Relaxed crystal structures

TiHg (P4/mmm), relaxed in LDA:
{"group": "P4/mmm", "cell": {"a": 2.93, "c": 4.023}, "sites": [["Ti", "1a", 0, 0, 0], ["Hg", "1d", 0.5, 0.5, 0.5]]}
